Relaxed structures: Mo0.75W0.25Te2 on PtSe2

In the stack, the two sheets are strained by up to about 3% to share a cell.

The stack (Mo21Pt25Se50Te56W7), relaxed in r2SCAN+rVV10:
159
Lattice="18.5967 0 0 -9.2984 16.1052 0 0 0 23.9006" pbc="T T F"
Se -0.001 2.147 7.014
Se 3.72 2.148 7.015
Se 7.439 2.147 7.014
Se 11.158 2.147 7.015
Se 14.876 2.148 7.014
Se -1.859 5.368 7.012
Se 1.859 5.368 7.014
Se 5.578 5.369 7.015
Se 9.298 5.368 7.017
Se 13.018 5.369 7.014
Se -3.719 8.589 7.015
Se 0 8.589 7.015
Se 3.72 8.59 7.015
Se 7.438 8.59 7.013
Se 11.158 8.589 7.015
Se -5.579 11.811 7.015
Se -1.861 11.811 7.014
Se 1.86 11.811 7.015
Se 5.58 11.811 7.013
Se 9.299 11.809 7.014
Se -7.438 15.032 7.016
Se -3.719 15.032 7.012
Se 0 15.031 7.013
Se 3.719 15.031 7.015
Se 7.438 15.031 7.015
Pt 0 0 8.329
Pt 3.72 0 8.328
Pt 7.439 0 8.327
Pt 11.157 0 8.326
Pt 14.877 0 8.326
Pt -1.861 3.222 8.326
Pt 1.859 3.221 8.326
Pt 5.58 3.221 8.326
Pt 9.299 3.221 8.329
Pt 13.017 3.223 8.327
Pt -3.719 6.442 8.326
Pt 0 6.442 8.327
Pt 3.719 6.443 8.326
Pt 7.439 6.442 8.328
Pt 11.157 6.442 8.328
Pt -5.579 9.663 8.325
Pt -1.859 9.663 8.328
Pt 1.859 9.664 8.329
Pt 5.579 9.663 8.327
Pt 9.298 9.662 8.326
Pt -7.438 12.884 8.328
Pt -3.719 12.885 8.326
Pt -0.001 12.884 8.328
Pt 3.719 12.883 8.327
Pt 7.439 12.883 8.327
Se 1.863 1.071 9.64
Se 5.584 1.073 9.64
Se 9.295 1.07 9.64
Se 13.013 1.075 9.632
Se 16.736 1.079 9.639
Se -0.003 4.291 9.639
Se 3.72 4.293 9.629
Se 7.44 4.299 9.638
Se 11.158 4.294 9.642
Se 14.878 4.296 9.642
Se -1.858 7.516 9.64
Se 1.855 7.514 9.638
Se 5.576 7.521 9.638
Se 9.298 7.516 9.641
Se 13.024 7.513 9.634
Se -3.72 10.742 9.632
Se 0 10.739 9.641
Se 3.723 10.736 9.641
Se 7.439 10.735 9.642
Se 11.153 10.732 9.634
Se -5.581 13.959 9.639
Se -1.861 13.96 9.642
Se 1.86 13.953 9.634
Se 5.584 13.96 9.633
Se 9.297 13.957 9.641
Te 4.293 0.938 13.295
Te 13.596 0.936 13.304
Te 0.971 2.092 13.293
Te 10.276 2.087 13.294
Te 6.947 3.232 13.296
Te 16.253 3.24 13.291
Te 3.632 4.387 13.307
Te 12.932 4.388 13.29
Te 0.308 5.542 13.295
Te 9.608 5.541 13.291
Te -3.012 6.684 13.293
Te 6.291 6.686 13.295
Te 2.973 7.842 13.297
Te 12.258 7.841 13.301
Te -0.355 8.987 13.29
Te 8.944 8.992 13.293
Te -3.674 10.137 13.303
Te 5.622 10.139 13.291
Te 2.302 11.29 13.293
Te 11.604 11.294 13.3
Te -1.02 12.441 13.292
Te 8.279 12.441 13.292
Te -4.332 13.588 13.294
Te 4.955 13.588 13.3
Te -7.66 14.741 13.292
Te 1.637 14.749 13.301
Te -1.683 15.892 13.288
Te 7.617 15.886 13.295
Mo 0.312 0.173 15.102
Mo 9.604 0.171 15.104
Mo 6.288 1.317 15.104
W 15.589 1.32 15.104
Mo 2.962 2.469 15.105
Mo 12.267 2.474 15.104
Mo -0.352 3.62 15.103
W 8.944 3.622 15.102
Mo 5.625 4.774 15.105
Mo 14.918 4.77 15.103
W 2.303 5.924 15.104
Mo 11.602 5.919 15.102
Mo -1.018 7.076 15.103
Mo 8.278 7.072 15.103
W -4.342 8.221 15.104
Mo 4.963 8.22 15.104
Mo 1.635 9.372 15.102
Mo 10.937 9.377 15.105
Mo -1.679 10.52 15.103
W 7.615 10.524 15.103
Mo -5.005 11.674 15.105
Mo 4.295 11.675 15.104
W 0.974 12.825 15.102
Mo 10.274 12.823 15.103
Mo -2.344 13.978 15.103
Mo 6.948 13.973 15.103
W -5.667 15.124 15.102
Mo 3.633 15.122 15.106
Te 4.296 0.939 16.91
Te 13.592 0.936 16.911
Te 0.974 2.088 16.912
Te 10.274 2.086 16.91
Te 6.95 3.237 16.91
Te 16.251 3.24 16.91
Te 3.632 4.387 16.911
Te 12.929 4.388 16.912
Te 0.308 5.538 16.91
Te 9.61 5.541 16.91
Te -3.01 6.687 16.91
Te 6.288 6.689 16.912
Te 2.967 7.841 16.91
Te 12.262 7.838 16.911
Te -0.354 8.989 16.912
Te 8.946 8.988 16.91
Te -3.674 10.142 16.91
Te 5.621 10.14 16.91
Te 2.304 11.289 16.91
Te 11.601 11.291 16.912
Te -1.021 12.44 16.91
Te 8.28 12.443 16.91
Te -4.337 13.589 16.91
Te 4.959 13.591 16.912
Te -7.662 14.741 16.91
Te 1.639 14.743 16.911
Te -1.683 15.892 16.912
Te 7.617 15.89 16.91
